Relaxed point defects in SiC (P63mc)

Each is one defect in a periodic cell, named by the atoms that it adds and removes. Nearby atoms may have rearranged, and its site needn't be the most stable one. Unless it was free, the lattice is the bulk crystal's, which may come from another functional.

One interstitial B atom (BC78Si78, charge +2, atomic moments summing to 0.5 μB), relaxed in r2SCAN:
157
Lattice="10.7639 2.6634 5.0481 6.1508 5.3267 -10.0961 -1.5377 7.9901 10.0961" pbc="T T T"
B 6.151 5.323 -8.436
Si 7.806 6.28 -7.453
C 4.605 6.217 -5.619
C 7.699 6.216 -5.618
C 10.771 6.217 -5.645
Si 4.607 4.432 -4.997
Si 7.698 4.431 -4.997
Si 6.152 7.106 -4.997
Si 9.25 7.113 -4.997
Si 12.313 7.106 -5.028
C 15.483 7.161 -3.151
C 4.616 4.437 -3.118
C 7.694 4.435 -3.118
C 6.155 7.097 -3.118
C 9.242 7.103 -3.114
C 12.332 7.109 -3.127
C 7.687 9.761 -3.128
C 10.758 9.766 -3.125
C 13.809 9.781 -3.135
Si 3.074 3.549 -2.5
Si 6.154 3.546 -2.491
Si 4.612 6.214 -2.491
Si 7.698 6.213 -2.49
Si 10.778 6.21 -2.492
Si 13.839 6.211 -2.482
Si 6.151 8.876 -2.499
Si 9.223 8.88 -2.491
Si 12.279 8.882 -2.49
Si 15.258 8.945 -2.405
C 1.554 0.895 -0.63
C 6.153 3.549 -0.601
C 3.076 3.552 -0.603
C 4.613 6.213 -0.6
C 7.693 6.213 -0.601
C 10.771 6.215 -0.601
C 13.85 6.219 -0.605
C 6.15 8.873 -0.603
C 9.222 8.88 -0.596
C 12.297 8.88 -0.598
C 4.613 11.519 -0.63
C 7.685 11.54 -0.607
C 10.758 11.542 -0.597
C 13.834 11.538 -0.6
Si 3.084 1.778 0.005
Si 1.535 4.43 0.016
Si 4.616 4.438 0.022
Si 7.692 4.436 0.02
Si 10.768 4.438 0.02
Si 3.071 7.093 0.022
Si 6.153 7.096 0.022
Si 9.228 7.103 0.026
Si 12.299 7.106 0.03
Si 4.61 9.751 0.005
Si 7.683 9.767 0.02
Si 10.756 9.768 0.031
Si 6.136 12.434 -0.048
Si 9.22 12.43 0.019
Si 12.295 12.43 0.027
Si 13.817 9.775 0.052
C 0 1.651 1.896
C 3.104 1.789 1.913
C 1.529 4.406 1.918
C 4.616 4.44 1.919
C 7.685 4.439 1.913
C 10.764 4.441 1.914
C 3.068 7.084 1.92
C 6.151 7.095 1.92
C 9.22 7.109 1.922
C 12.302 7.102 1.922
C 4.61 9.727 1.911
C 7.667 9.784 1.922
C 10.756 9.767 1.926
C 13.833 9.764 1.934
C 9.197 12.435 1.923
C 12.291 12.427 1.923
C 15.375 12.418 1.915
C 6.044 12.486 1.898
Si 6.152 3.552 2.546
Si 9.221 3.553 2.521
Si 1.53 6.201 2.55
Si 7.688 6.212 2.545
Si 10.761 6.218 2.539
Si 13.833 11.54 2.549
Si 12.304 14.202 2.539
Si 3.089 3.564 2.554
Si 4.613 6.211 2.551
Si 3.067 8.85 2.553
Si 6.156 8.855 2.555
Si 9.221 8.883 2.552
Si 12.294 8.875 2.554
Si 4.612 11.4 2.643
Si 7.691 11.537 2.568
Si 10.755 11.539 2.552
Si 9.248 14.208 2.555
C -0.001 3.535 4.443
C 3.076 3.549 4.448
C 6.147 3.552 4.445
C 9.21 3.558 4.418
C 1.535 6.205 4.443
C 4.611 6.212 4.447
C 7.685 6.215 4.445
C 10.761 6.211 4.44
C 3.076 8.87 4.445
C 6.148 8.874 4.448
C 9.222 8.875 4.449
C 12.295 8.871 4.449
C 7.682 11.543 4.447
C 10.762 11.542 4.448
C 13.835 11.535 4.445
C 12.304 14.204 4.441
C 4.614 11.529 4.477
Si 10.764 4.421 4.998
Si 13.855 15.098 4.999
Si 1.54 4.436 5.076
Si 4.612 4.441 5.075
Si 7.68 4.442 5.054
Si 3.072 7.093 5.074
Si 6.147 7.097 5.074
Si 9.225 7.095 5.065
Si 4.611 9.738 5.098
Si 1.541 9.759 5.072
Si 7.687 9.756 5.078
Si 10.762 9.763 5.073
Si 9.232 12.431 5.078
Si 12.305 12.429 5.065
C 0.001 7.099 6.961
C 3.074 7.098 6.969
C 6.146 7.102 6.97
C 9.234 7.073 6.967
C 1.544 9.767 6.962
C 4.615 9.759 6.98
C 7.695 9.756 6.97
C 10.769 9.764 6.969
C 9.233 12.428 6.97
C 12.323 12.445 6.966
Si 1.537 6.212 7.588
Si 4.608 6.215 7.602
Si 7.674 6.229 7.604
Si 10.763 6.214 7.614
Si 0.006 8.88 7.57
Si 3.075 8.873 7.598
Si 6.153 8.875 7.603
Si 9.235 8.871 7.597
Si 7.698 11.535 7.601
Si 10.769 11.543 7.596
C 3.078 8.877 9.494
C 6.154 8.875 9.495
C 9.229 8.87 9.489
C 7.694 11.538 9.491
C 10.769 11.54 9.489
Si 9.22 7.098 10.12
Si 4.618 9.764 10.117
Si 7.692 9.762 10.115
Si 10.764 9.762 10.114
C 4.619 9.765 12.016
C 7.689 9.762 12.011
Si 9.227 8.868 12.618

One interstitial O atom (C32OSi32, charge -2), loosely relaxed in r2SCAN:
65
Lattice="7.6885 2.6634 -5.0481 -1.5377 7.9901 -5.0481 7.6885 2.6634 5.0481" pbc="T T T"
C 4.548 9.728 -8.103
C 7.761 9.726 -8.101
Si 3.048 8.866 -7.513
Si 6.155 8.882 -7.537
C 4.59 6.237 -5.654
C 7.694 6.192 -5.645
C 3.081 8.876 -5.624
C 6.163 8.867 -5.639
C 9.254 8.862 -5.619
C 10.788 11.549 -5.645
Si 7.689 4.31 -4.993
Si 4.583 4.457 -5.048
Si 3.048 7.108 -5.012
Si 6.162 7.075 -5.035
Si 9.22 7.084 -5.014
Si -0.113 7.168 -4.991
Si 4.623 9.757 -5.025
Si 7.704 9.757 -5.023
Si 10.777 9.781 -5.014
Si 12.414 12.495 -4.993
O 7.689 2.663 -4.46
C 6.15 7.092 -3.156
C 12.275 7.117 -3.157
C 1.544 4.431 -3.112
C 4.609 4.442 -3.138
C 10.768 4.446 -3.125
C 7.689 4.515 -3.056
C 3.086 7.101 -3.113
C 9.219 7.112 -3.115
C 4.611 9.772 -3.139
C 7.688 9.766 -3.135
C 10.751 9.766 -3.115
C 13.835 9.76 -3.125
Si 0 3.543 -2.481
Si 3.081 3.543 -2.506
Si 6.158 3.548 -2.495
Si 9.225 3.547 -2.488
Si 1.57 6.197 -2.456
Si 4.624 6.215 -2.506
Si 7.685 6.244 -2.465
Si 10.752 6.221 -2.498
Si 3.083 8.882 -2.481
Si 6.147 8.857 -2.523
Si 9.218 8.882 -2.475
Si 12.291 8.885 -2.499
C 1.652 0.954 -0.695
C 13.723 6.283 -0.695
C 6.152 8.747 -0.696
C 9.243 3.546 -0.59
C 3.087 3.56 -0.608
C 6.149 3.552 -0.593
C 4.612 6.202 -0.608
C 7.693 6.211 -0.575
C 10.733 6.224 -0.605
C 9.204 8.891 -0.586
Si 3.095 1.789 0.016
Si 4.604 4.445 0.015
Si 7.701 4.435 0.023
Si 10.794 4.443 0.014
Si 6.15 7.08 0.015
Si 9.208 7.124 0.036
C 7.683 4.438 1.909
C 10.772 4.445 1.893
Si 6.122 3.568 2.525
Si 9.242 3.566 2.526

One interstitial O atom (C32OSi32), loosely relaxed in r2SCAN:
65
Lattice="7.6885 2.6634 -5.0481 -1.5377 7.9901 -5.0481 7.6885 2.6634 5.0481" pbc="T T T"
C 7.698 9.759 -8.176
C 4.636 9.686 -7.74
Si 3.043 8.828 -7.452
Si 6.229 8.824 -7.452
C 4.63 6.231 -5.654
C 7.723 6.226 -5.657
C 9.261 8.888 -5.655
C 10.772 11.537 -5.716
C 3.075 8.869 -5.583
C 6.202 8.866 -5.583
Si 12.327 12.5 -5.478
Si 4.654 4.446 -5.048
Si 7.691 4.443 -5.047
Si 0.01 7.105 -5.031
Si 3.09 7.092 -5.009
Si 6.18 7.088 -5.013
Si 9.254 7.109 -5.03
Si 4.638 9.782 -5.021
Si 7.733 9.776 -5.015
Si 10.797 9.784 -5.03
O 6.187 2.353 -3.944
C 12.288 7.129 -3.158
C 1.569 4.442 -3.132
C 4.651 4.435 -3.125
C 7.691 4.434 -3.127
C 10.764 4.448 -3.134
C 3.096 7.089 -3.131
C 6.173 7.087 -3.134
C 9.242 7.1 -3.133
C 4.634 9.777 -3.124
C 7.727 9.777 -3.133
C 10.775 9.765 -3.128
C 13.873 9.757 -3.129
Si 3.067 8.867 -2.554
Si 6.202 8.863 -2.556
Si 0.04 3.551 -2.506
Si 3.111 3.552 -2.509
Si 9.231 3.552 -2.506
Si 1.562 6.212 -2.502
Si 4.636 6.211 -2.501
Si 7.712 6.209 -2.503
Si 10.781 6.22 -2.504
Si 9.248 8.87 -2.502
Si 12.319 8.887 -2.503
Si 6.172 3.557 -2.411
C 13.86 6.328 -0.798
C 6.192 8.87 -0.672
C 1.551 0.891 -0.607
C 3.102 3.554 -0.614
C 9.254 3.556 -0.612
C 4.636 6.232 -0.609
C 7.717 6.234 -0.612
C 10.793 6.22 -0.606
C 9.246 8.881 -0.606
C 6.178 3.607 -0.525
Si 3.078 1.785 0.034
Si 10.8 4.445 0.015
Si 4.62 4.466 0.024
Si 7.734 4.469 0.022
Si 6.172 7.116 0.015
Si 9.253 7.109 0.022
C 10.804 4.434 1.919
C 7.748 4.461 1.888
Si 6.174 3.625 2.43
Si 9.252 3.557 2.543

One interstitial O atom (C32OSi32, charge -1, atomic moments summing to 0.7 μB), loosely relaxed in r2SCAN:
65
Lattice="7.6885 2.6634 -5.0481 -1.5377 7.9901 -5.0481 7.6885 2.6634 5.0481" pbc="T T T"
O 6.153 10.524 -9.614
C 4.537 9.729 -8.102
C 7.772 9.729 -8.101
Si 3.043 8.866 -7.51
Si 6.156 8.885 -7.532
C 4.597 6.245 -5.648
C 7.693 6.185 -5.636
C 3.082 8.879 -5.623
C 6.163 8.877 -5.638
C 9.248 8.862 -5.618
C 10.763 11.541 -5.647
Si 7.687 4.288 -5.039
Si 4.576 4.471 -5.044
Si 3.064 7.113 -5.006
Si 6.165 7.088 -5.031
Si 9.221 7.083 -5.013
Si -0.007 7.172 -4.979
Si 4.618 9.765 -5.025
Si 7.704 9.764 -5.024
Si 10.768 9.776 -5.007
Si 12.306 12.497 -4.979
C 12.276 7.123 -3.151
C 1.54 4.431 -3.113
C 7.687 4.443 -3.097
C 10.769 4.449 -3.126
C 4.61 4.451 -3.133
C 3.089 7.105 -3.109
C 6.155 7.103 -3.13
C 9.216 7.102 -3.117
C 4.608 9.778 -3.138
C 7.697 9.777 -3.138
C 10.75 9.765 -3.11
C 13.838 9.765 -3.114
Si 0.002 3.543 -2.474
Si 6.139 3.541 -2.485
Si 9.242 3.541 -2.482
Si 3.081 3.551 -2.505
Si 1.575 6.195 -2.454
Si 4.622 6.221 -2.497
Si 7.687 6.216 -2.491
Si 10.754 6.221 -2.499
Si 3.079 8.885 -2.487
Si 6.153 8.899 -2.546
Si 9.219 8.877 -2.48
Si 12.289 8.888 -2.493
C 1.664 0.956 -0.686
C 13.708 6.279 -0.685
C 6.155 8.776 -0.691
C 3.092 3.573 -0.608
C 6.147 3.558 -0.592
C 9.235 3.554 -0.592
C 4.617 6.221 -0.599
C 7.687 6.214 -0.593
C 10.737 6.225 -0.605
C 9.226 8.882 -0.588
Si 3.105 1.805 0.014
Si 7.692 4.436 0.032
Si 10.777 4.449 0.02
Si 4.606 4.453 0.022
Si 9.216 7.115 0.036
Si 6.151 7.075 0.05
C 7.682 4.439 1.919
C 10.772 4.452 1.898
Si 6.114 3.572 2.53
Si 9.252 3.571 2.53

One interstitial Ag atom (AgC32Si32, charge +3), loosely relaxed in r2SCAN:
65
Lattice="7.6885 2.6634 -5.0481 -1.5377 7.9901 -5.0481 7.6885 2.6634 5.0481" pbc="T T T"
Ag 6.302 10.331 -8.489
C 4.381 9.726 -8.151
Si 5.703 8.547 -7.305
C 7.673 6.24 -5.653
C 10.706 11.513 -5.672
C 4.615 6.212 -5.642
C 3.039 8.867 -5.626
C 6.093 8.851 -5.578
C 9.212 8.862 -5.63
Si 7.669 4.486 -5.069
Si 12.198 12.403 -5.092
Si 4.591 4.441 -5.012
Si 3.086 7.092 -5.025
Si 6.143 7.064 -4.962
Si 9.215 7.092 -5.011
Si 4.558 9.781 -4.972
Si 7.677 9.76 -5.028
Si 10.743 9.759 -5.013
C 0.58 7.337 -3.268
C 1.513 4.425 -3.129
C 4.556 4.469 -3.12
C 7.656 4.504 -3.127
C 10.841 4.533 -3.147
C 3.098 7.125 -3.138
C 6.129 7.102 -3.092
C 9.206 7.093 -3.129
C 12.288 7.098 -3.124
C 10.731 9.745 -3.128
C 13.802 9.707 -3.125
C 4.607 9.776 -3.096
C 7.672 9.769 -3.132
Si -0.018 3.543 -2.481
Si 3.038 3.542 -2.486
Si 4.612 6.213 -2.462
Si 7.68 6.24 -2.461
Si 10.746 6.262 -2.469
Si 12.228 8.821 -2.477
Si 3.081 8.884 -2.499
Si 6.149 8.89 -2.493
Si 9.21 8.851 -2.539
Si 10.611 11.483 -2.455
Si 6.01 3.608 -2.409
Si 9.401 3.698 -2.384
Si 1.622 6.141 -2.437
C 9.297 8.83 -0.671
C 1.535 0.931 -0.644
C 3.065 3.571 -0.605
C 6.122 3.557 -0.565
C 9.217 3.561 -0.566
C 4.599 6.228 -0.586
C 7.674 6.221 -0.581
C 10.751 6.209 -0.589
C 13.81 6.217 -0.588
C 6.166 8.898 -0.568
Si 7.871 9.797 -0.123
Si 3.064 1.811 0.01
Si 4.586 4.458 0.044
Si 7.662 4.454 0.043
Si 6.139 7.111 0.03
Si 9.22 7.092 0.029
Si 10.753 4.448 0.055
C 7.653 4.447 1.926
C 10.712 4.444 1.925
Si 9.179 3.563 2.526
Si 6.128 3.554 2.567

One interstitial Ag atom (AgC32Si32, charge -1), loosely relaxed in r2SCAN:
65
Lattice="7.6885 2.6634 -5.0481 -1.5377 7.9901 -5.0481 7.6885 2.6634 5.0481" pbc="T T T"
Ag 5.851 9.627 -8.152
C 7.921 9.885 -8.246
Si 7.049 8.253 -7.023
C 3.071 8.895 -5.668
C 10.708 11.535 -5.718
C 4.615 6.244 -5.644
C 7.704 6.2 -5.634
C 9.286 8.901 -5.602
C 6.202 8.846 -5.493
Si 0.053 7.132 -5.06
Si 4.617 9.775 -5.052
Si 12.146 12.52 -5.119
Si 7.688 4.432 -5.011
Si 4.606 4.472 -5.016
Si 3.082 7.124 -5.017
Si 9.247 7.114 -5.017
Si 7.738 9.797 -4.954
Si 10.8 9.804 -5.002
Si 6.144 7.057 -4.921
C 5.51 2.131 -3.36
C 1.602 4.405 -3.174
C 7.679 4.475 -3.116
C 10.769 4.507 -3.147
C 4.554 4.587 -3.124
C 3.085 7.144 -3.133
C 6.159 7.106 -3.073
C 9.234 7.125 -3.123
C 12.284 7.139 -3.137
C 13.885 9.655 -3.133
C 4.601 9.789 -3.141
C 7.71 9.779 -3.086
C 10.785 9.809 -3.114
Si 0.077 3.491 -2.513
Si 3.092 3.558 -2.527
Si 9.261 3.598 -2.505
Si 6.039 3.672 -2.515
Si 1.561 6.169 -2.46
Si 7.703 6.241 -2.485
Si 10.779 6.247 -2.508
Si 4.589 6.296 -2.474
Si 3.047 8.894 -2.54
Si 6.148 8.9 -2.503
Si 9.254 8.893 -2.5
Si 12.323 8.912 -2.489
Si 10.646 11.583 -2.515
C 13.83 6.285 -0.661
C 1.54 0.913 -0.614
C 3.091 3.57 -0.625
C 6.14 3.575 -0.621
C 9.218 3.559 -0.614
C 4.631 6.247 -0.587
C 7.709 6.233 -0.602
C 10.786 6.222 -0.62
C 6.131 8.915 -0.605
C 9.256 8.877 -0.624
Si 3.076 1.807 0.014
Si 7.685 4.446 0.005
Si 4.609 4.468 0.024
Si 10.748 4.453 0.028
Si 6.17 7.126 0.035
Si 9.258 7.104 0.013
C 7.669 4.402 1.891
C 10.637 4.437 1.92
Si 6.131 3.586 2.514
Si 9.173 3.553 2.554

One interstitial Ag atom (AgC32Si32, atomic moments summing to 0.5 μB), loosely relaxed in r2SCAN:
65
Lattice="7.6885 2.6634 -5.0481 -1.5377 7.9901 -5.0481 7.6885 2.6634 5.0481" pbc="T T T"
Ag 5.854 9.694 -8.164
C 7.925 9.828 -8.202
Si 7.009 8.279 -7.054
C 7.703 6.221 -5.652
C 3.072 8.897 -5.672
C 10.702 11.534 -5.72
C 4.62 6.245 -5.646
C 9.265 8.89 -5.627
C 6.214 8.842 -5.502
Si 0.052 7.115 -5.055
Si 4.619 9.777 -5.062
Si 12.143 12.517 -5.122
Si 7.683 4.438 -5.018
Si 4.602 4.473 -5.016
Si 3.09 7.128 -5.032
Si 9.249 7.11 -5.014
Si 10.791 9.802 -5.01
Si 6.144 7.058 -4.922
Si 7.737 9.801 -4.95
C 5.507 2.13 -3.359
C 1.565 4.429 -3.145
C 7.679 4.471 -3.122
C 10.767 4.5 -3.145
C 4.537 4.591 -3.124
C 6.169 7.102 -3.075
C 9.235 7.125 -3.125
C 12.283 7.139 -3.135
C 3.115 7.159 -3.145
C 13.909 9.655 -3.122
C 4.608 9.785 -3.148
C 7.716 9.772 -3.086
C 10.784 9.808 -3.122
Si 3.081 3.561 -2.513
Si 9.266 3.594 -2.492
Si 6.021 3.681 -2.513
Si 1.653 6.209 -2.486
Si 7.71 6.237 -2.484
Si 10.773 6.246 -2.502
Si 4.608 6.296 -2.471
Si 3.054 8.906 -2.54
Si 6.152 8.897 -2.502
Si 9.258 8.889 -2.498
Si 12.322 8.91 -2.486
Si 10.641 11.585 -2.516
C 13.827 6.285 -0.663
C 1.538 0.905 -0.596
C 3.086 3.57 -0.617
C 6.136 3.577 -0.623
C 9.217 3.557 -0.609
C 4.628 6.248 -0.582
C 7.708 6.23 -0.599
C 10.776 6.223 -0.607
C 6.13 8.913 -0.6
C 9.26 8.878 -0.619
Si 3.078 1.806 0.017
Si 7.682 4.442 0.001
Si 4.607 4.467 0.028
Si 10.744 4.454 0.034
Si 6.173 7.127 0.033
Si 9.248 7.108 0.018
C 7.673 4.38 1.889
C 10.629 4.443 1.926
Si 6.126 3.579 2.513
Si 7.756 6.101 2.52
Si 9.179 3.538 2.564

One interstitial Ag atom (AgC32Si32, charge +2, atomic moments summing to 0.6 μB), loosely relaxed in r2SCAN:
65
Lattice="7.6885 2.6634 -5.0481 -1.5377 7.9901 -5.0481 7.6885 2.6634 5.0481" pbc="T T T"
Ag 6.277 10.326 -8.483
C 4.367 9.727 -8.146
Si 5.714 8.548 -7.307
C 7.674 6.239 -5.654
C 10.703 11.513 -5.674
C 4.616 6.208 -5.64
C 6.093 8.847 -5.572
C 3.036 8.864 -5.621
C 9.213 8.864 -5.642
Si 7.669 4.487 -5.058
Si 12.195 12.4 -5.094
Si 4.59 4.438 -5.008
Si 3.088 7.087 -5.01
Si 6.144 7.062 -4.956
Si 9.216 7.096 -5.015
Si 4.557 9.778 -4.971
Si 7.678 9.759 -5.032
Si 10.744 9.756 -5.017
C 0.543 7.328 -3.273
C 1.511 4.438 -3.127
C 4.556 4.469 -3.117
C 7.659 4.513 -3.118
C 10.83 4.524 -3.136
C 3.14 7.109 -3.125
C 6.155 7.106 -3.09
C 9.216 7.093 -3.13
C 12.286 7.098 -3.118
C 10.732 9.748 -3.129
C 13.797 9.699 -3.122
C 4.607 9.777 -3.096
C 7.673 9.769 -3.133
Si -0.013 3.549 -2.487
Si 3.036 3.551 -2.488
Si 1.648 6.176 -2.463
Si 4.63 6.227 -2.47
Si 7.684 6.25 -2.468
Si 10.757 6.256 -2.476
Si 12.238 8.822 -2.482
Si 3.082 8.876 -2.507
Si 6.148 8.889 -2.496
Si 9.214 8.852 -2.537
Si 10.61 11.49 -2.454
Si 6.014 3.62 -2.414
Si 9.381 3.703 -2.403
C 9.293 8.833 -0.667
C 1.532 0.924 -0.638
C 3.065 3.567 -0.603
C 6.121 3.556 -0.565
C 9.213 3.561 -0.572
C 4.602 6.223 -0.586
C 7.676 6.221 -0.582
C 10.752 6.208 -0.589
C 13.811 6.216 -0.589
C 6.16 8.892 -0.578
Si 7.851 9.783 -0.111
Si 3.059 1.805 0.021
Si 4.585 4.455 0.047
Si 7.662 4.452 0.043
Si 6.137 7.109 0.029
Si 9.219 7.093 0.031
Si 10.748 4.445 0.053
C 7.652 4.446 1.928
C 10.704 4.448 1.928
Si 9.178 3.565 2.529
Si 6.129 3.557 2.563

One interstitial Ag atom (AgC78Si78, charge +1), loosely relaxed in r2SCAN:
157
Lattice="10.7639 2.6634 5.0481 6.1508 5.3267 -10.0961 -1.5377 7.9901 10.0961" pbc="T T T"
Ag 6.158 5.321 -8.963
Si 7.792 6.278 -7.449
C 10.746 6.209 -5.652
C 4.6 6.222 -5.605
C 7.69 6.223 -5.602
Si 4.594 4.432 -5.009
Si 7.7 4.432 -5.007
Si 6.145 7.122 -5.01
Si 9.232 7.112 -5.001
Si 12.265 7.102 -5.024
C 4.607 4.441 -3.12
C 7.685 4.44 -3.119
C 15.251 7.037 -3.059
C 6.145 7.109 -3.122
C 9.219 7.103 -3.117
C 12.27 7.098 -3.128
C 7.691 9.758 -3.134
C 10.753 9.768 -3.129
C 13.799 9.787 -3.131
Si 3.074 3.551 -2.5
Si 6.145 3.551 -2.5
Si 4.61 6.219 -2.498
Si 7.68 6.217 -2.5
Si 10.745 6.211 -2.494
Si 13.767 6.177 -2.473
Si 6.151 8.881 -2.5
Si 9.224 8.876 -2.499
Si 12.276 8.876 -2.499
Si 15.268 8.939 -2.407
C 1.566 0.906 -0.644
C 3.076 3.559 -0.601
C 6.145 3.552 -0.608
C 4.614 6.221 -0.603
C 7.685 6.213 -0.609
C 10.759 6.213 -0.601
C 13.819 6.205 -0.589
C 6.158 8.877 -0.601
C 9.236 8.866 -0.606
C 12.302 8.875 -0.603
C 4.615 11.509 -0.644
C 7.773 11.495 -0.649
C 10.78 11.536 -0.608
C 13.843 11.542 -0.606
Si 6.291 12.351 -0.091
Si 3.088 1.784 0.016
Si 4.616 4.447 0.024
Si 7.68 4.441 0.016
Si 10.761 4.439 0.016
Si 1.552 4.469 0.025
Si 3.077 7.105 0.026
Si 6.154 7.1 0.024
Si 9.222 7.096 0.018
Si 12.294 7.102 0.029
Si 7.709 9.737 0.026
Si 4.616 9.752 0.018
Si 10.767 9.76 0.024
Si 13.822 9.776 0.047
Si 9.264 12.427 0.025
Si 12.308 12.425 0.019
C 3.108 1.799 1.918
C 4.618 4.448 1.92
C 7.682 4.44 1.907
C 10.765 4.445 1.914
C 1.545 4.462 1.92
C 3.078 7.103 1.921
C 6.158 7.098 1.92
C 9.223 7.099 1.91
C 12.306 7.109 1.918
C 4.616 9.728 1.92
C 7.705 9.747 1.921
C 10.768 9.759 1.92
C 13.835 9.772 1.933
C 9.255 12.423 1.922
C 12.309 12.419 1.912
C 15.377 12.424 1.914
C -0.009 1.917 1.986
C 6.277 12.359 1.995
Si 3.084 3.575 2.55
Si 6.149 3.553 2.542
Si 9.216 3.557 2.512
Si 1.541 6.228 2.547
Si 4.618 6.22 2.546
Si 7.69 6.209 2.542
Si 10.764 6.237 2.511
Si 9.235 8.867 2.546
Si 10.78 11.532 2.547
Si 9.243 14.202 2.547
Si 12.284 14.192 2.507
Si 3.064 8.865 2.55
Si 6.166 8.862 2.552
Si 12.304 8.882 2.551
Si 4.614 11.421 2.649
Si 7.76 11.501 2.58
Si 13.843 11.545 2.551
C 6.139 3.55 4.443
C 3.071 3.553 4.445
C 9.191 3.57 4.401
C 1.541 6.218 4.443
C 4.615 6.217 4.442
C 7.687 6.221 4.443
C 10.761 6.306 4.4
C 3.073 8.88 4.445
C 6.15 8.881 4.449
C 9.219 8.887 4.443
C 12.305 8.892 4.445
C 10.757 11.532 4.444
C 13.837 11.543 4.449
C 12.219 14.159 4.398
C -0.002 3.574 4.458
C 4.61 11.531 4.496
C 7.701 11.533 4.466
Si 10.757 4.594 4.962
Si 13.701 15.019 4.959
Si 1.539 4.443 5.074
Si 4.606 4.444 5.072
Si 7.668 4.448 5.063
Si 3.079 7.104 5.065
Si 6.149 7.106 5.073
Si 9.208 7.131 5.074
Si 4.611 9.748 5.097
Si 1.534 9.761 5.074
Si 7.688 9.765 5.084
Si 10.759 9.763 5.073
Si 9.227 12.424 5.084
Si 12.285 12.401 5.075
C 0.01 7.096 6.963
C 3.085 7.105 6.958
C 6.146 7.111 6.968
C 9.214 7.128 6.969
C 1.544 9.767 6.961
C 4.609 9.762 6.981
C 7.68 9.771 6.976
C 10.757 9.762 6.969
C 9.222 12.428 6.976
C 12.284 12.41 6.971
Si 1.563 6.201 7.557
Si 4.616 6.216 7.592
Si 7.679 6.236 7.596
Si 10.76 6.295 7.622
Si 0.009 8.882 7.563
Si 3.073 8.875 7.596
Si 6.147 8.882 7.6
Si 9.215 8.893 7.599
Si 7.682 11.543 7.6
Si 10.751 11.529 7.599
C 3.079 8.874 9.493
C 6.151 8.876 9.493
C 9.224 8.88 9.495
C 7.683 11.543 9.495
C 10.761 11.538 9.495
Si 9.223 7.106 10.123
Si 4.613 9.768 10.111
Si 7.685 9.766 10.113
Si 10.765 9.763 10.113
C 4.613 9.77 12.004
C 7.685 9.762 12.011
Si 9.228 8.868 12.611

One interstitial P atom (C32PSi32, charge -3), loosely relaxed in r2SCAN:
65
Lattice="7.6885 2.6634 -5.0481 -1.5377 7.9901 -5.0481 7.6885 2.6634 5.0481" pbc="T T T"
C 4.249 9.942 -8.3
P 6.102 10.021 -8.257
Si 3.006 8.893 -7.548
Si 6.724 8.394 -7.227
C 4.591 6.218 -5.654
C 7.684 6.205 -5.671
C 3.038 8.87 -5.653
C 10.735 11.542 -5.704
C 9.252 8.889 -5.627
C 6.13 8.807 -5.51
Si 0.017 7.16 -5.072
Si 4.59 9.749 -5.051
Si 12.266 12.471 -5.067
Si 7.673 4.418 -5.019
Si 4.598 4.453 -5.028
Si 3.03 7.101 -4.988
Si 6.131 7.05 -4.962
Si 9.225 7.106 -5.045
Si 7.687 9.755 -5.015
Si 10.776 9.789 -5.036
C 0.594 7.445 -3.412
C 1.57 4.396 -3.179
C 7.673 4.623 -3.151
C 9.246 7.149 -3.151
C 13.824 9.596 -3.168
C 4.583 4.513 -3.134
C 10.772 4.547 -3.133
C 3.126 7.104 -3.117
C 6.152 7.117 -3.102
C 12.283 7.125 -3.147
C 4.586 9.791 -3.148
C 7.689 9.776 -3.128
C 10.772 9.795 -3.137
Si 3.084 3.554 -2.533
Si 6.129 3.635 -2.518
Si 9.207 3.605 -2.542
Si 1.437 6.163 -2.476
Si 4.608 6.252 -2.496
Si 7.702 6.312 -2.506
Si 10.774 6.26 -2.516
Si 3.032 8.874 -2.539
Si 6.124 8.885 -2.532
Si 9.243 8.897 -2.526
Si 12.29 8.879 -2.502
C 1.508 0.929 -0.679
C 13.813 6.25 -0.654
C 6.126 8.856 -0.661
C 9.235 8.859 -0.669
C 3.073 3.55 -0.632
C 9.21 3.541 -0.636
C 6.135 3.552 -0.628
C 4.612 6.216 -0.609
C 7.695 6.231 -0.618
C 10.763 6.218 -0.624
Si 3.041 1.766 0.037
Si 4.596 4.445 0.012
Si 7.679 4.438 -0.014
Si 10.754 4.433 -0.004
Si 6.145 7.106 0.016
Si 9.231 7.112 0.001
C 7.671 4.415 1.872
C 10.699 4.437 1.892
Si 6.129 3.573 2.513
Si 9.186 3.566 2.511
Si 7.718 6.194 2.523

One interstitial P atom (C32PSi32, charge -1), loosely relaxed in r2SCAN:
65
Lattice="7.6885 2.6634 -5.0481 -1.5377 7.9901 -5.0481 7.6885 2.6634 5.0481" pbc="T T T"
C 4.453 9.706 -8.17
C 7.874 9.572 -8.147
Si 6.135 8.969 -7.54
Si 8.196 11.343 -7.347
C 7.682 6.295 -5.716
C 6.164 8.931 -5.653
C 10.795 11.547 -5.654
C 4.621 6.238 -5.643
C 3.077 8.876 -5.639
C 9.269 8.862 -5.628
Si 7.59 4.526 -5.116
Si 4.601 4.461 -5.015
Si 3.077 7.109 -5.011
Si 6.151 7.15 -5.024
Si 9.226 7.096 -5.015
Si 0 7.161 -4.986
Si 4.621 9.791 -5.04
Si 7.721 9.755 -4.991
Si 10.784 9.775 -5.011
Si 12.319 12.466 -4.993
C 7.137 4.83 -3.337
P 7.984 3.296 -3.25
C 1.544 4.381 -3.142
C 4.471 4.455 -3.122
C 10.915 4.475 -3.125
C 3.107 7.115 -3.115
C 9.212 7.086 -3.12
C 12.284 7.139 -3.133
C 6.103 7.232 -3.124
C 10.745 9.736 -3.119
C 4.651 9.82 -3.146
C 7.71 9.777 -3.106
C 13.811 9.81 -3.13
Si 3.029 3.521 -2.484
Si -0.023 3.598 -2.535
Si 5.973 3.565 -2.48
Si 1.646 6.106 -2.47
Si 4.63 6.236 -2.504
Si 10.77 6.229 -2.488
Si 7.611 6.327 -2.5
Si 3.182 8.894 -2.497
Si 9.232 8.864 -2.484
Si 12.3 8.902 -2.495
Si 6.154 8.954 -2.48
Si 10.696 11.487 -2.481
C 13.791 6.226 -0.66
C 1.549 0.959 -0.634
C 3.082 3.56 -0.587
C 6.139 3.584 -0.61
C 4.631 6.237 -0.606
C 7.69 6.24 -0.613
C 10.765 6.224 -0.602
C 6.165 8.917 -0.582
C 9.234 8.891 -0.602
C 9.322 3.55 -0.511
Si 3.087 1.787 0.026
Si 4.607 4.473 0.031
Si 7.706 4.453 -0.016
Si 6.152 7.137 0.035
Si 9.233 7.116 0.022
Si 10.827 4.465 0.076
C 10.755 4.435 1.941
C 7.674 4.462 1.895
Si 6.128 3.583 2.519
Si 9.224 3.578 2.538
